Relaxed surfaces of Ga3AsS3 (P63mc)

Miller indices refer to the conventional cell with roughly a = 7.5 Å, c = 6.0 Å. A slab's termination, or an adsorbate's site, needn't be the most stable one. Unless it was free, the lattice is the bulk crystal's, which may come from another functional.

A (10-10) slab (4 As, 12 Ga and 12 S atoms), relaxed in r2SCAN+rVV10:
28
Lattice="6.1241 0 0 0 7.5769 0 0 0 24.8774" pbc="T T F"
S 0.684 1.89 6.806
S 0.684 5.687 6.806
S 3.887 3.788 7.371
Ga 2.728 1.815 7.503
Ga 2.728 5.762 7.503
Ga 0.063 3.788 7.878
As 4.188 0 8.085
As 1.053 3.788 10.1
S 0.848 0 10.274
Ga 3.187 0 10.307
Ga 0.116 1.944 11.299
Ga 0.116 5.633 11.299
S 3.9 1.924 11.368
S 3.9 5.653 11.368
S 0.838 1.924 13.509
S 0.838 5.653 13.509
Ga 3.178 1.944 13.578
Ga 3.178 5.633 13.578
Ga 0.125 0 14.57
S 3.91 0 14.604
As 4.115 3.788 14.777
As 1.126 0 16.792
Ga 3.125 3.788 17
Ga 5.79 1.815 17.375
Ga 5.79 5.762 17.375
S 0.825 3.788 17.506
S 3.746 1.89 18.072
S 3.746 5.687 18.072

A (10-12) slab (8 As, 24 Ga and 24 S atoms), relaxed in r2SCAN+rVV10 with the first 20 atoms held:
56
Lattice="7.5769 0 0 0 14.4822 0 0 0 24.8725" pbc="T T F"
Ga 0 12.474 10.482
S 1.893 13.803 10.669
S 5.684 13.803 10.669
S 3.788 5.572 11.132
Ga 0 3.307 11.38
As 0 5.709 11.428
Ga 1.867 9.543 11.849
Ga 5.71 9.543 11.849
S 3.788 10.829 12.057
As 0 10.968 12.353
S 1.893 2.597 12.52
S 5.684 2.597 12.52
Ga 1.921 0.292 12.787
Ga 5.656 0.292 12.787
Ga 3.788 6.528 13.256
S 1.895 7.857 13.444
S 5.682 7.857 13.444
S 0 14.108 13.906
Ga 3.788 11.843 14.155
As 3.788 14.245 14.203
S 1.856 0.039 6.993
S 5.721 0.039 6.993
As 3.788 11.009 7.268
Ga 1.953 12.503 7.711
Ga 5.624 12.503 7.711
S 1.923 5.398 7.837
S 5.654 5.398 7.837
Ga 3.788 4.248 8.191
S 0 11.433 8.387
Ga 1.901 1.049 9.019
Ga 5.676 1.049 9.019
Ga 3.788 9.389 8.995
S 0 2.345 9.261
As 3.788 2.377 9.628
S 1.862 8.556 9.745
S 5.715 8.556 9.745
Ga 1.847 6.104 9.935
Ga 5.73 6.104 9.935
Ga 0 6.807 14.567
Ga 2.012 3.485 14.692
Ga 5.565 3.485 14.692
S 0 4.635 15.021
As 3.788 5.063 15.16
S 1.839 11.22 15.192
S 5.738 11.22 15.192
Ga 1.964 9.009 15.83
Ga 5.613 9.009 15.83
Ga 0 0.891 15.979
S 1.96 1.902 16.251
S 5.617 1.902 16.251
As 0 7.94 16.713
S 3.788 8.355 16.881
Ga 1.92 12.609 17.038
Ga 5.657 12.609 17.038
As 0 13.715 17.895
S 3.788 12.886 18.17

A (10-11) slab (12 As, 36 Ga and 36 S atoms), relaxed in r2SCAN+rVV10 with the first 34 atoms held:
84
Lattice="9.7424 0 0 3.8496 13.9612 0 0 0 27.3714" pbc="T T F"
S 4.884 0.004 11.447
S 3.41 3.496 11.447
S 1.937 6.985 11.447
S 10.206 10.477 11.447
Ga 1.455 4.726 11.68
Ga 8.251 11.707 11.68
S 8.281 1.438 12.194
S 6.807 4.93 12.194
S 5.334 8.419 12.194
S 3.861 11.911 12.194
Ga 6.326 0.643 13.161
Ga 4.874 4.084 13.161
Ga 3.38 7.624 13.161
Ga 11.67 11.065 13.161
S 1.936 0.817 13.687
S 8.732 7.798 13.687
Ga 9.745 2.087 13.886
As 10.411 4.394 13.925
Ga 8.293 5.527 13.886
Ga 6.799 9.067 13.886
As 7.465 11.375 13.925
Ga 5.347 12.508 13.886
S 3.862 5.742 14.432
S 10.658 12.723 14.432
As 5.54 2.338 14.671
As 2.593 9.319 14.671
Ga 3.422 1.444 15.368
Ga 10.218 8.425 15.368
S 8.733 1.629 15.924
S 7.259 5.121 15.924
S 5.787 8.61 15.924
S 4.313 12.102 15.924
Ga 5.305 6.351 16.157
Ga 12.101 13.332 16.157
S 8.461 4.97 6.626
S 5.515 11.95 6.626
S 3.026 3.371 7.646
S 11.355 6.798 7.578
S 9.822 10.352 7.646
S 8.408 13.778 7.578
Ga 7.305 3.656 7.788
Ga 4.358 10.637 7.788
Ga 9.532 5.922 8.478
Ga 6.585 12.902 8.478
Ga 1.549 2.48 8.973
Ga 8.345 9.461 8.973
S 4.873 6.184 9.166
S 11.669 13.165 9.166
Ga 5.788 0.374 9.312
Ga 2.842 7.355 9.312
Ga 4.355 3.92 9.35
Ga 11.151 10.901 9.35
As 6.455 2.711 9.666
As 3.509 9.691 9.666
S 9.867 4.037 9.913
S 6.921 11.018 9.913
As 1.689 0.44 10.085
As 8.485 7.42 10.085
Ga 6.319 6.78 10.871
Ga 13.115 13.76 10.871
S 2.315 3.096 16.548
S 10.628 6.48 16.549
S 9.111 10.077 16.548
S 7.682 13.46 16.549
Ga 10.231 2.165 17.662
Ga 8.688 5.821 17.662
Ga 7.285 9.146 17.662
Ga 5.742 12.802 17.662
Ga 3.461 3.854 18.383
As 4.584 6.049 18.425
Ga 2.228 6.775 18.382
Ga 10.257 10.834 18.383
As 11.38 13.029 18.425
Ga 9.024 13.755 18.382
Ga 6.834 2.886 18.45
Ga 3.887 9.866 18.45
S 1.068 0.451 18.962
S 7.864 7.432 18.962
As 9.274 3.915 19.116
As 6.327 10.895 19.116
S 4.77 2.015 19.243
S 11.566 8.995 19.243
S 1.7 4.831 19.669
S 8.496 11.812 19.669

A (11-22) slab (10 As, 30 Ga and 30 S atoms), relaxed in r2SCAN+rVV10 with the first 26 atoms held:
70
Lattice="9.7424 0 0 0 13.1236 0 0 0 25.846" pbc="T T F"
As 8.486 8.749 10.796
As 3.615 10.936 10.796
Ga 6.368 7.671 11.146
Ga 1.497 12.014 11.146
Ga 6.326 1.109 11.18
Ga 1.455 5.453 11.18
S 1.936 1.093 11.733
S 6.807 5.469 11.733
S 1.937 7.655 11.732
S 6.808 12.031 11.732
Ga 0.003 2.218 12.354
Ga 4.874 4.343 12.354
S 5.334 8.748 12.923
S 0.463 10.937 12.923
As 5.54 2.187 13.177
As 0.669 4.375 13.177
Ga 3.422 1.109 13.527
Ga 8.293 5.453 13.527
Ga 3.38 7.671 13.561
Ga 8.251 12.014 13.561
S 8.733 1.093 14.113
S 3.862 5.469 14.113
S 8.732 7.655 14.114
S 3.861 12.031 14.114
Ga 6.799 8.78 14.735
Ga 1.928 10.905 14.735
S 7.988 1.133 7.002
S 3.118 5.421 7.003
As 1.592 1.878 7.705
As 6.472 4.684 7.723
Ga 6.454 2.361 7.973
Ga 1.578 4.199 7.97
S 1.637 8.638 8.063
S 6.505 11.047 8.063
Ga 9.372 1.076 8.799
Ga 4.501 5.482 8.801
Ga 9.711 7.694 9.094
Ga 4.839 11.994 9.096
S 4.92 1.187 9.306
S 0.051 5.377 9.309
S 4.925 7.691 9.355
S 0.055 11.992 9.356
Ga 2.949 8.789 9.889
Ga 7.818 10.894 9.888
S 8.29 2.192 10.532
S 3.417 4.364 10.536
S 2.508 2.136 15.339
S 7.134 4.335 15.258
As 2.622 8.771 15.585
As 7.506 10.922 15.565
Ga 5.406 12.02 15.867
Ga 0.46 1.225 15.952
Ga 5.215 5.409 16
Ga 0.451 7.839 15.966
S 0.601 5.57 16.358
S 5.787 7.636 16.513
S 0.908 12.074 16.529
S 6.003 0.978 16.621
Ga 8.51 4.341 17.125
Ga 4.149 2.104 17.167
Ga 1.873 4.038 17.41
S 4.441 10.961 17.706
Ga 2.76 12.351 17.744
Ga 7.611 7.256 17.817
S 9.19 8.74 17.789
As 0.026 2.464 17.979
As 4.205 4.374 17.979
S 7.492 5.371 18.874
S 3.162 0.984 18.965
Ga 5.772 12.967 19.099
